Relaxed structures: WSi2 on Cd2SeTe(001)

The contact is strained to fit the semiconductor's face, in one or more orientations, and the learned potential PET-MAD chose the terminations. DFT then relaxed each cell, with the semiconductor's middle held.

A periodic cell with two interfaces (Cd16Se10Si27Te8W12), relaxed in r2SCAN:
73
Lattice="4.5002 4.5008 0 -4.5002 4.5008 0 -0.4342 -2.1828 40.9548" pbc="T T T"
Cd -2.25 2.25 0
Cd 2.25 2.25 0
Te 0 2.25 1.693
Te 0 6.751 1.693
Cd 0 0 3.385
Cd 0 4.501 3.385
Se -2.25 4.501 4.854
Se 2.25 4.501 4.854
Cd -2.25 2.25 6.324
Cd 2.25 2.25 6.324
Te -0.005 2.132 8.008
Te -0.005 6.633 8.008
Cd -0.037 -0.174 9.726
Cd -0.035 4.326 9.725
Se -2.287 4.853 11.036
Se 2.212 4.857 11.038
Si -2.258 4.608 13.31
Si 2.24 4.595 13.31
Si 0.974 2.355 13.963
Si 0.968 6.855 13.963
W -0.084 0.107 14.64
W -0.085 4.611 14.641
Si -1.262 2.359 15.005
Si -1.259 6.859 15.015
Si -2.327 4.607 15.913
Si 2.173 4.607 15.911
W 1.037 2.358 16.532
W 1.036 6.859 16.538
Si -0.091 0.11 17.167
Si -0.091 4.611 17.168
Si -1.236 2.364 17.797
Si -1.234 6.863 17.803
W -2.344 4.618 18.509
W 2.155 4.608 18.504
Si -3.459 2.363 19.149
Si 1.042 2.362 19.143
Si -0.11 0.117 19.801
Si -0.106 4.61 19.802
W -1.22 2.36 20.432
W -1.224 6.868 20.465
Si 2.167 4.616 21.141
Si -2.33 4.617 21.151
Si -3.489 2.364 21.754
Si 1.029 2.362 21.767
W -0.092 0.12 22.41
W -0.084 4.606 22.389
Si -1.272 2.391 23
Si 3.28 2.332 23.152
Si -2.346 4.619 23.922
Si 2.137 4.587 23.863
W -3.47 2.348 24.319
W 0.959 2.364 24.338
Si -0.081 -0.026 24.973
Si -0.094 4.637 24.986
Si -1.242 1.982 25.422
Se 2.113 2.321 26.724
Se -2.759 2.303 27.077
Cd 1.726 4.345 28.314
Cd -2.718 4.779 28.3
Te -0.474 0.066 29.979
Te -0.482 4.554 30.021
Cd -0.446 2.294 31.707
Cd -0.411 6.829 31.69
Se 1.822 2.317 33.149
Se -2.686 2.316 33.172
Cd -2.684 4.568 34.631
Cd 1.816 4.568 34.631
Te -0.434 0.068 36.324
Te -0.434 4.568 36.324
Cd -0.434 2.318 38.015
Cd -0.434 6.819 38.015
Se -2.684 2.318 39.485
Se 1.816 2.318 39.485

A periodic cell with two interfaces (Cd17Se10Si33Te8W16), relaxed in r2SCAN:
84
Lattice="4.5002 4.5008 0 -4.5002 4.5008 0 -2.032 -0.0556 44.0733" pbc="T T T"
Cd -2.25 2.25 0
Cd 2.25 2.25 0
Te 0 2.25 1.693
Te 0 6.751 1.693
Cd -4.5 4.501 3.385
Cd 0 4.501 3.385
Se -2.25 4.501 4.854
Se 2.25 4.501 4.854
Cd -2.25 2.25 6.324
Cd -2.25 6.751 6.324
Te 0.015 2.247 8.011
Te -0.011 6.75 8.018
Cd -4.483 4.505 9.719
Cd 0.014 4.495 9.714
Se -2.236 4.152 11.113
Se 2.263 4.802 11.117
Cd -2.147 6.728 11.755
Si 0.094 2.228 13.431
Si 0.022 6.728 13.447
Si -2.231 4.435 13.623
Si 2.27 4.52 13.626
W -2.224 2.228 14.926
W -4.472 4.484 14.869
W 0.026 4.47 14.869
W -2.199 6.727 14.871
Si 0.046 2.227 16.106
Si 0.029 6.728 16.115
Si -2.222 4.486 16.166
Si 2.278 4.469 16.166
Si -2.216 2.227 17.471
Si -4.469 4.479 17.466
Si 0.032 4.476 17.466
Si -2.216 6.729 17.472
W 0.034 2.227 18.774
W -2.217 4.479 18.778
W 2.283 4.476 18.778
W 0.031 6.728 18.774
Si -2.218 2.226 20.061
Si -4.468 4.478 20.059
Si 0.033 4.478 20.059
Si -2.217 6.728 20.059
Si 0.032 2.227 21.405
Si -2.218 4.478 21.408
Si 2.283 4.479 21.407
Si 0.033 6.728 21.405
W -2.217 2.231 22.7
W -4.462 4.475 22.699
W 0.028 4.476 22.699
W -2.219 6.729 22.702
Si 0.03 2.229 24.002
Si -2.218 4.475 23.989
Si 2.282 4.479 23.995
Si 0.035 6.73 24
Si -2.215 2.226 25.341
Si -4.467 4.491 25.308
Si 0.031 4.481 25.308
Si -2.218 6.709 25.331
W 2.281 4.451 26.542
W 0.038 2.232 26.598
W 0.026 6.737 26.591
W -2.216 4.494 26.704
Si -2.216 2.046 27.901
Si -4.531 4.492 27.86
Si 0.096 4.535 27.863
Si -2.189 6.755 27.965
Si -2.22 3.917 29.196
Se -4.238 4.388 30.322
Se -0.186 4.446 30.301
Cd -2.856 6.877 30.458
Cd 0.278 6.677 32.109
Te -1.682 2.141 33.027
Te -2.227 6.71 33.216
Cd -2.07 4.289 34.78
Cd 2.434 4.563 34.85
Se -4.288 4.431 36.283
Se 0.178 4.455 36.28
Cd 0.218 2.195 37.749
Cd 0.218 6.695 37.749
Te -2.032 2.195 39.442
Te -2.032 6.695 39.442
Cd -2.032 4.445 41.134
Cd 2.468 4.445 41.134
Se -4.282 4.445 42.603
Se 0.218 4.445 42.603
